Relaxed structures: amorphous Zn74Mg15Zr11 oxide

A learned potential made each cell by melting and quenching, and DFT then relaxed it at 0 K.

A cell of the glass, with its volume free (Mg7O52Zn35Zr5), relaxed in r2SCAN+rVV10:
99
Lattice="10.6306 0 0 0 10.6306 0 0 0 10.6306" pbc="T T T"
O 0.148 1.369 0.123
O 1.917 9.328 0.257
Zn 2.03 1.892 0.584
O 9.626 9.056 0.682
O 6.675 8.613 0.818
Zn 9.827 3 0.982
Zn 2.436 7.461 0.973
Zn 5.144 7.49 1.042
O 5.048 0.317 1.112
O 7.677 0.71 1.107
O 3.054 3.454 1.19
Zn 1.652 4.708 1.189
Zn 9.516 0.286 1.304
Zn 6.967 2.454 1.436
Zn 4.784 4.157 1.373
Zn 7.622 5.594 1.447
Zn 10.14 7.567 1.847
O 1.157 6.415 1.914
O 8.35 3.794 2.018
O 5.695 5.79 1.971
O 3.685 8.447 2.14
Mg 6.552 10.032 2.228
Zn 2.014 9.678 2.263
O 2.401 0.915 2.351
O 0.463 3.476 2.441
Zn 4.343 1.364 2.557
O 5.586 2.842 2.796
O 8.836 6.441 2.798
O 10.246 0.78 3.022
O 0.569 8.738 3.128
Zr 9.599 4.534 3.637
O 7.999 9.435 3.647
Zr 1.186 1.927 3.783
Zn 5.36 5.763 3.856
Zn 4.352 8.747 3.935
O 5.244 10.509 3.913
Zn 1.283 7.115 3.999
Mg 7.753 7.516 4.041
O 5.808 7.536 4.379
Zr 9.912 9.902 4.36
Zn 6.371 3.246 4.526
O 3.017 2.308 4.643
O 0.253 5.691 4.643
O 7.998 4.273 4.8
O 10.57 3.086 5.043
O 2.794 8.035 4.988
Mg 6.953 0 5.056
O 1.014 0.345 5.204
Zn 4.393 1.083 5.311
O 5.015 4.599 5.267
O 8.829 0.319 5.677
O 6.208 1.751 5.754
Zn 3.355 3.717 5.82
O 8.052 7.058 5.938
O 0.032 8.576 5.882
Mg 0.495 4.601 6.319
Zn 3.296 6.708 6.346
Zn 10.094 1.712 6.367
Zn 6.303 7.75 6.361
Zn 8.198 5.176 6.526
Zr 1.823 9.367 6.456
O 3.444 0.118 6.738
O 2.33 5.097 6.697
O 6.554 9.617 6.705
Zn 9.57 7.505 7.115
Zn 5.3 4.726 7.309
O 5.034 6.653 7.328
Zn 7.112 2.211 7.461
O 9.879 5.576 7.482
Zn 8.268 10.285 7.534
O 0.974 2.678 7.643
O 7.07 4.161 7.743
Zn 5.119 10.424 7.729
O 2.539 7.927 7.796
O 8.887 1.492 7.926
O 4.027 3.301 7.85
Mg 2.298 1.241 7.972
O 1.008 10.324 8.092
Zn 2.327 3.964 8.482
O 8.976 8.846 8.591
O 6.14 1.124 8.768
Zn 4.448 7.7 8.818
Zn 10.238 2.281 9.038
Zn 2.06 6.566 9.128
O 4.91 9.404 9.362
Zn 4.79 2.378 9.506
Mg 10.037 5.523 9.451
Zn 7.489 4.331 9.638
O 0.324 7.324 9.554
O 3.129 1.316 9.719
Zr 0.255 9.253 9.673
O 1.351 4.872 9.812
O 9.335 3.736 9.917
Zn 8.071 8.084 10.241
O 8.207 6.141 10.296
Zn 6.396 10.571 10.326
O 3.743 6.719 10.362
O 6.012 3.479 10.587
Mg 3.661 10.241 10.586

A cell of the glass, with its volume free (Mg7O51Zn34Zr5), relaxed in r2SCAN+rVV10:
97
Lattice="10.6551 0 0 0 10.6551 0 0 0 10.6551" pbc="T T T"
O 7.176 2.474 0.043
O 5.51 5.286 0.15
Zn 6.85 8.543 0.381
Zn 6.191 0.897 0.542
O 2.516 7.902 0.522
Mg 1.266 3.914 0.568
Zr 8.814 3.36 0.864
O 2.809 5.295 0.882
O 4.448 2.162 1.006
Mg 2.64 1.22 1.175
O 5.167 7.824 1.213
Zn 4.319 4.053 1.36
O 0.192 7.252 1.533
O 10.384 4.705 1.573
O 6.984 10.099 1.636
O 7.852 7.266 1.733
Zn 6.456 5.878 1.802
O 1.579 2.575 2
O 9.048 1.835 2.178
Zn 2.04 6.581 2.189
O 3.446 0.07 2.522
O 7.915 4.526 2.49
Zn 4.167 8.918 2.491
Zr 9.414 6.063 2.631
Zn 0.529 8.778 2.614
Zn 4.534 1.626 2.941
O 5.256 4.839 2.88
Zn 7.66 0.947 2.999
Zn 0.108 1.717 2.95
Zr 7.376 8.636 3.251
O 0.538 10.511 3.377
O 2.406 8.349 3.478
Zn 1.805 3.648 3.64
O 9.474 8.197 3.723
Zn 6.596 3.655 3.836
O 2.326 5.492 3.765
O 6.148 1.675 3.944
O 5.488 9.133 4.017
O 3.619 2.954 4.094
Zn 2.385 10.371 4.14
Mg 4.149 4.97 4.437
O 7.955 10.261 4.435
O 9.869 5.633 4.53
O 7.167 7.016 4.508
O 0.42 2.72 4.668
Zn 9.843 9.959 4.712
Zn 2.347 7.041 4.94
Mg 6.213 10.563 5.309
Zn 9.751 3.916 5.407
Zn 5.517 7.638 5.371
Zn 8.864 7.045 5.466
O 5.568 4.01 5.616
O 2.763 0.784 5.688
O 4.091 6.485 5.842
O 8.238 2.791 5.901
Zr 4.148 2.365 5.956
Zn 1.087 1.595 6.136
O 10.483 10.605 6.372
O 1.307 7.483 6.462
O 5.31 0.874 6.718
Zn 7.276 4.257 6.663
O 3.039 3.742 6.833
O 6.172 8.939 6.788
Zn 9.192 1.459 6.999
O 9.253 5.037 7.195
O 9.178 7.812 7.237
Mg 4.695 4.962 7.27
Zn 0.083 6.275 7.291
Zn 0.207 9.056 7.378
O 0.178 2.407 7.68
O 6.491 5.736 7.737
Zn 2.712 7.454 7.776
Zn 7.923 9.254 7.863
Zn 4.945 10.054 7.991
O 8.034 0.456 8.097
Zn 5.773 7.494 8.129
Zn 6.529 1.569 8.331
O 5.349 3.153 8.386
Zn 2.222 4.441 8.449
O 3.591 5.909 8.649
Mg 8.213 6.312 8.586
Zn 9.914 3.964 8.773
O 4.109 8.439 8.798
O 1.099 8.466 8.938
O 0.653 5.536 9.066
Zn 1.042 1.761 9.299
O 7.315 7.99 9.314
O 5.288 0.485 9.534
Mg 4.064 2.067 9.639
Zn 6.527 4.113 9.638
O 2.448 3.144 9.802
O 8.37 4.814 9.893
Zn 2.516 9.395 9.931
O 2.374 0.573 10.018
O 10.378 2.806 10.339
Zn 0.758 7.089 10.312
Zr 4.007 6.661 10.531

A cell of the glass, with its volume free (Mg7O52Zn35Zr5), relaxed in r2SCAN+rVV10:
99
Lattice="10.6894 0 0 0 10.6894 0 0 0 10.6894" pbc="T T T"
O 9.647 1.091 0.226
Mg 7.703 1.612 0.186
Mg 5.015 3.504 0.251
O 6.966 6.456 0.293
O 0.798 3.49 0.372
O 9.324 5.128 0.419
Zn 2.551 9.008 0.429
O 4.257 5.285 0.652
Zn 5.358 10.141 0.696
O 6.905 3.345 0.791
Zn 2.22 2.037 0.867
Zr 5.327 7.063 1.282
Zn 8.259 9.102 1.444
O 6.484 0.78 1.523
O 3.592 10.349 1.521
O 3.861 2.745 1.586
Zn 8.31 6.215 1.703
Zn 0.464 7.1 1.686
O 6.347 8.696 1.78
Zn 10.407 4.041 1.867
O 1.568 8.579 2.089
Zn 10.056 1.02 2.169
O 1.289 1.149 2.446
Zn 3.635 4.596 2.371
O 9.359 7.691 2.376
Zn 4.863 1.557 2.664
Zn 7.444 3.294 2.651
O 9.36 2.778 2.875
O 0.254 5.592 2.937
O 8.883 10.341 2.913
O 4.856 6.181 3.098
Zr 2.317 10.091 3.111
Mg 7.09 0.254 3.338
O 7.821 5.166 3.311
O 6.427 2.125 3.805
O 2.651 3.949 3.846
Zn 9.739 8.957 4.007
O 3.54 0.939 4.097
Zn 1.948 2.192 4.1
Zn 9.363 6.088 4.153
Zn 6.272 5.426 4.385
Zn 1.404 5.359 4.457
O 3.379 8.947 4.517
Zn 4.3 7.276 4.722
O 0.689 9.774 4.681
Zn 9.495 3.036 4.779
O 6.251 9.961 4.789
O 0.423 2.118 5.317
O 2.9 6.095 5.424
O 8.939 7.652 5.356
Zn 3.715 4.143 5.554
O 10.424 5.012 5.625
O 6.037 6.895 5.602
Zn 6.385 2.549 5.7
Zr 4.441 10.595 5.745
O 5.586 4.322 5.85
Zn 1.942 8.721 5.882
Zn 0.611 0.422 6.195
O 8.301 2.606 6.215
Zr 6.971 8.621 6.178
O 5.319 1.351 6.735
O 2.536 3.213 6.7
Zn 10.095 6.722 6.71
O 2.498 10.493 6.748
Zn 0.666 3.54 6.763
O 4.987 9.069 6.877
O 1.199 7.55 7.15
O 8.152 9.98 7.141
Zn 2.626 6.132 7.31
Zn 8.748 1.051 7.389
Zn 5.823 5.714 7.397
Zn 8.294 3.575 7.915
O 10.579 0.641 8.093
O 6.859 7.867 8.171
O 4.267 6.505 8.271
O 10.265 3.593 8.414
Zn 2.043 0.178 8.537
Zn 3.088 3.129 8.527
O 7.423 5.17 8.45
Zn 5.698 1.417 8.634
O 9.913 6.582 8.66
Mg 4.967 8.342 8.684
O 2.079 4.927 8.812
O 7.674 1.843 8.908
Zn 7.384 9.702 8.927
Zn 0.681 7.865 9.024
O 4.857 3.044 9.139
Mg 8.118 7.028 9.339
O 5.606 10.252 9.457
O 2.112 1.71 9.624
Mg 0.132 2.078 9.611
Zr 0.267 5.046 9.768
O 1.275 9.512 9.751
Zn 10.086 10.206 9.812
Mg 3.226 6.133 9.949
O 8.678 8.931 10.21
Zn 7.505 4.61 10.267
O 1.304 6.686 10.616
O 4.102 7.934 10.571

A cell of the glass, with its volume free (Mg7O51Zn34Zr5), relaxed in r2SCAN+rVV10:
97
Lattice="10.6039 0 0 0 10.6039 0 0 0 10.6039" pbc="T T T"
O 7.309 1.151 0.135
O 5.407 5.72 0.06
O 9.876 10.013 0.071
Zn 5.472 0.664 0.386
Zn 3.072 1.743 0.514
Zn 6.666 7.096 0.538
Zn 7.968 10.026 0.692
O 10.108 2.574 0.781
O 2.36 5.18 0.781
O 1.757 0.323 1.022
O 2.991 8.042 1.086
O 7.247 4.027 1.269
O 4.598 2.265 1.447
Zn 8.172 2.363 1.354
Zn 5.306 4.11 1.408
Zn 1.526 6.819 1.61
O 10.402 7.698 1.576
Zn 8.683 5.374 1.71
Zn 0.255 9.594 1.725
O 5.241 10.122 2.01
O 7.449 6.865 2.276
Zn 0.048 3.105 2.559
Zn 2.757 4.472 2.598
O 8.101 9.729 2.631
Zn 3.887 8.677 2.662
Zn 1.817 0.743 2.997
Zn 8.897 7.949 2.962
Zn 4.589 0.941 3.136
O 4.662 4.795 3.14
O 9.918 4.873 3.08
O 8.841 2.294 3.171
O 1.831 2.74 3.206
O 1.898 6.112 3.406
O 0.179 10.432 3.422
Zn 6.092 6.208 3.483
Zn 6.387 9.365 3.512
Zn 8.833 0.529 3.806
O 3.101 10.122 3.815
O 5.222 7.852 4.015
Zn 8.65 3.829 4.286
Zn 0.136 6.186 4.277
Zn 5.517 3.743 4.538
O 4.362 2.098 4.606
O 7.182 5.042 4.619
O 9.67 7.775 4.694
O 6.387 10.556 5.026
Mg 2.549 2.646 5.064
Zn 2.705 6.064 5.106
Mg 10.519 9.52 5.107
Zn 2.86 9.388 5.581
O 9.247 0.313 5.682
O 6.696 2.803 5.866
O 2.655 4.349 5.892
Zn 5.252 7.297 6.035
O 9.437 3.729 6.099
O 3.309 7.536 6.134
Zr 5.487 1.265 6.307
O 0.706 6.181 6.304
Zn 7.628 9.997 6.539
Zn 9.881 1.881 6.602
O 1.378 1.992 6.57
Mg 9.71 7.303 6.637
O 1.102 9.001 6.554
Mg 0.747 4.236 6.736
Zr 7.375 4.571 6.746
O 5.519 5.425 6.694
O 3.798 10.572 6.84
O 6.066 8.487 7.279
Mg 3.95 4.487 7.375
O 4.187 2.539 7.525
O 8.919 8.887 7.473
O 8.362 6.191 7.564
O 6.565 0.531 7.843
Zr 1.949 7.319 7.79
Zr 2.68 1.281 7.983
Zn 10.472 9.805 8.019
Zn 4.808 9.509 8.323
Zn 7.487 7.839 8.356
O 9.598 1.246 8.479
O 7.306 3.585 8.537
O 0.244 4.113 8.605
O 2.838 5.586 8.576
Zn 7.691 1.698 8.858
Zn 9.716 5.515 8.915
O 0.234 7.4 8.9
O 3.345 8.226 8.987
O 1.427 10.476 8.951
O 4.076 0.264 9.708
O 2.001 2.376 9.685
Zn 1.675 4.381 9.791
Zn 7.113 4.699 10.022
Zr 0.175 1.224 10.117
O 7.539 8.474 10.203
Zn 3.656 6.553 10.278
O 8.649 5.994 10.44
Mg 9.567 7.894 10.369
Mg 2.689 9.54 10.351

A cell of the glass, with its volume free (Mg7O54Zn35Zr6), relaxed in r2SCAN+rVV10:
102
Lattice="10.6703 0 0 0 10.6703 0 0 0 10.6703" pbc="T T T"
Zn 2.708 5.028 0.065
Mg 0.348 0.396 0.173
Zn 2.048 8.543 0.159
Zn 10.187 6.134 0.344
O 9.15 4.441 0.449
O 3.823 9.507 0.395
Zn 6.029 5.727 0.467
Zn 0.018 3.239 0.625
O 1.497 6.713 0.774
O 6.348 7.572 0.896
Zn 8.125 0.937 0.984
Zn 4.557 3.122 1.437
Zn 7.711 3.682 1.444
O 0.894 9.626 1.357
O 8.232 9.768 1.387
O 9.148 7.203 1.73
O 0.832 1.804 1.867
O 5.999 4.366 1.896
O 4.072 1.336 2.024
O 3.147 4.509 2.016
Zn 4.46 10.056 2.119
O 8.463 2.195 2.511
Zn 10.266 8.791 2.512
Zr 7.373 8.159 2.587
Zn 1.679 0.079 2.695
O 0.417 4.695 2.662
Zn 1.909 3.218 2.759
Zr 2.058 6.227 2.755
Zn 9.741 6.158 3.189
Mg 5.266 5.479 3.338
O 5.874 9.462 3.304
Zn 10.203 1.713 3.366
O 3.887 6.951 3.351
O 0.759 7.528 3.549
O 6.856 6.598 3.806
O 3.177 10.114 3.752
Mg 3.757 1.354 4.039
O 8.835 8.859 3.958
O 0.366 0.127 4.252
Zn 7.892 2.491 4.27
O 2.282 2.509 4.508
Zn 4.43 8.595 4.481
Zn 6.436 0.014 4.743
Zn 0.182 4.319 4.723
O 1.817 5.423 4.847
O 4.55 4.572 4.914
O 8.123 0.751 5.125
O 9.619 5.855 5.068
O 10.097 2.664 5.157
O 5.216 1.457 5.284
Zn 2.004 9.575 5.341
Zn 7.7 5.773 5.372
Zn 3.615 6.233 5.407
O 7.445 3.814 5.495
Mg 0.622 6.895 5.53
Zr 9.524 10.002 5.492
Zn 5.628 3.264 5.882
Zn 2.874 3.914 5.919
O 3.133 8.041 5.878
Mg 1.101 1.704 5.962
O 5.64 9.488 6.118
O 0.404 8.723 6.159
O 2.625 0.384 6.493
Zn 8.79 2.912 6.7
Zn 4.508 0.492 6.921
O 10.602 0.481 7.085
O 6.902 6.416 7.146
O 8.631 8.875 7.071
O 1.653 3.197 7.265
O 3.417 5.645 7.324
Zr 6.636 8.452 7.459
O 0.718 6.549 7.567
O 5.163 3.62 7.684
Mg 2.864 7.493 7.765
O 7.929 1.763 8.073
O 9.352 4.197 8.053
Zn 0.587 4.701 8.084
Zr 10.471 8.293 8.146
Zn 1.709 10.612 8.122
Zr 5.149 5.549 8.31
O 4.89 7.758 8.382
Zn 8.288 5.722 8.55
Zn 9.514 0.782 8.619
O 4.866 0.75 8.789
O 1.768 8.733 8.842
Zn 6.774 0.593 9.102
Zn 2.249 2.747 9.062
Zn 5.464 2.733 9.32
O 6.915 9.341 9.297
O 6.815 4.855 9.548
O 9.279 7.124 9.459
Zn 8.36 3.213 9.563
O 10.007 9.772 9.566
O 1.866 0.934 9.74
O 1.151 4.193 9.981
O 4.306 5.846 10.14
Zn 5.213 8.455 10.221
O 3.799 2.885 10.307
O 9.614 1.707 10.431
Zn 8.486 8.757 10.418
Mg 3.693 0.818 10.476
O 6.834 2.083 10.662

A cell of the glass, with its volume free (Mg7O52Zn35Zr5), relaxed in r2SCAN+rVV10:
99
Lattice="10.6424 0 0 0 10.6424 0 0 0 10.6424" pbc="T T T"
Zn 8.127 1.363 0.014
Zn 6.116 9.502 0.065
Zn 1.647 4.757 0.165
Mg 9.33 9.003 0.23
O 9.799 0.387 0.327
O 1.571 2.831 0.287
Zn 1.241 7.526 0.427
O 4.559 8.256 0.386
O 7.54 8.34 0.362
Zn 6.873 6.686 1.036
O 3.677 0.777 1.107
O 6.845 0.427 1.3
O 8.383 5.435 1.399
O 2.516 6.244 1.37
O 10.307 7.85 1.504
O 2.062 9.191 1.516
O 6.039 3.286 1.839
Zn 5.278 1.532 1.908
Zn 10.536 0.808 2.008
Zn 3.908 7.467 2.025
Zn 7.927 3.68 2.148
Mg 1.792 2.969 2.182
O 8.999 2.024 2.522
Mg 9.857 6.153 2.474
O 5.566 6.405 2.523
O 0.553 4.581 2.728
Zr 2.974 10.421 2.841
Zn 5.087 4.587 2.907
O 1.422 1.266 2.992
O 3.248 3.886 2.99
Zn 0.517 8.701 3.046
Zr 7.946 0.143 3.075
Mg 2.238 5.527 3.207
O 4.25 8.822 3.373
O 7.507 8.9 3.646
O 9.857 10.228 3.602
O 4.474 1.03 3.723
Zn 10.123 3.374 3.706
Zn 5.93 7.847 3.864
O 8.344 4.178 4.067
O 10.32 7.147 4.206
O 1.763 9.572 4.337
Zn 3.62 2.671 4.476
O 7.254 1.005 4.688
O 5.132 4.012 4.846
Zn 9.012 8.453 4.83
Mg 0.636 0.527 4.913
O 2.829 6.572 4.886
Zn 5.53 0.314 5.228
Zn 7.186 5.035 5.221
Zn 3.27 8.579 5.205
O 10.21 2.294 5.304
Zn 8.265 2.489 5.306
O 6.194 6.596 5.433
O 2.201 1.879 5.55
Zn 0.898 6.527 5.589
Zn 4.376 5.706 5.719
O 5.212 9.193 5.887
Zn 5.611 3.166 6.544
O 0.998 4.819 6.631
O 7.506 3.561 6.735
Zn 6.598 8.053 6.652
O 8.386 8.698 6.661
O 5.049 1.371 6.85
O 0.13 0.037 6.881
Zr 0.834 2.875 6.862
Zn 3.122 0.953 7.01
O 2.821 9.642 6.959
O 0.569 7.473 7.254
O 4.965 4.847 7.416
Zn 8.969 10.372 7.719
Zn 4.57 9.338 7.763
Zn 9.289 7.447 7.991
O 5.26 7.505 8.143
Zr 1.12 9.364 8.127
O 2.442 2.43 8.157
Zn 8.394 2.905 8.31
Zn 6.467 5.712 8.317
Zn 1.086 5.894 8.328
O 10.279 2.606 8.436
Zn 3.73 3.825 8.479
O 8.306 5.923 8.511
O 7.761 0.931 8.645
Mg 5.822 1.185 8.649
O 9.89 9.023 9.025
O 2.792 5.317 9.246
O 2.319 8.033 9.441
O 4.927 10.294 9.364
O 1.797 0.158 9.475
O 4.869 2.628 9.591
Zr 4.108 6.856 9.652
Mg 0.438 1.548 9.865
Zn 3.122 1.79 10.133
O 0.192 5.806 10.058
O 7.965 3.304 10.206
Zn 9.004 5.146 10.192
O 5.695 5.653 10.251
Zn 3.172 9.748 10.513
Zn 6.055 3.778 10.588
